Relaxed point defects in CoNi2Al3Si4 (I4/mmm)

Each is one defect in a periodic cell, named by the atoms that it adds and removes. Nearby atoms may have rearranged, and its site needn't be the most stable one. Unless it was free, the lattice is the bulk crystal's, which may come from another functional.

One interstitial H atom (Al6Co2HNi4Si8), relaxed in r2SCAN with the lattice free:
21
Lattice="-4.0338 -4.0339 4.0001 4.0313 -4.0772 -4.0461 4.0773 -4.0313 4.0461" pbc="T T T"
Si 2.696 -5.414 -2.617
Si 5.329 -5.439 -2.649
Si 2.67 -2.78 -2.649
Co 4.01 -4.099 -1.339
Si 1.329 -6.78 -1.212
Ni 2.683 -8.131 0.023
Ni -0.021 -5.427 0.023
Al 4.031 -6.079 0.051
Al 2.031 -4.079 0.051
Si 1.33 -6.78 1.423
Al 4.101 -8.152 2.027
Al -0.043 -4.009 2.027
Si 2.734 -5.375 2.709
Si 5.377 -5.39 2.734
Si 2.72 -2.733 2.734
Al 2.025 -8.19 3.899
Al -0.081 -6.084 3.899
Ni 4.041 -6.764 4.063
Ni 1.346 -4.069 4.063
H 1.112 -6.997 5.135
Co 0.054 -8.056 5.391
